Relaxed crystal structures

Ni2(TeO3)Cl2 (P21/m), relaxed in r2SCAN+U:
{"group": "P2_1/m", "cell": {"a": 5.028, "b": 6.686, "c": 8.176, "beta": 106.09}, "sites": [["Ni", "2a", 0, 0, 0], ["Ni", "2e", 0.2641, 0.25, 0.8003], ["Te", "2e", 0.6073, 0.25, 0.2533], ["Cl", "2e", 0.1635, 0.25, 0.506], ["Cl", "2e", 0.745, 0.25, 0.799], ["O", "2e", 0.2635, 0.25, 0.0663], ["O", "4f", 0.2329, 0.5411, 0.8379]]}
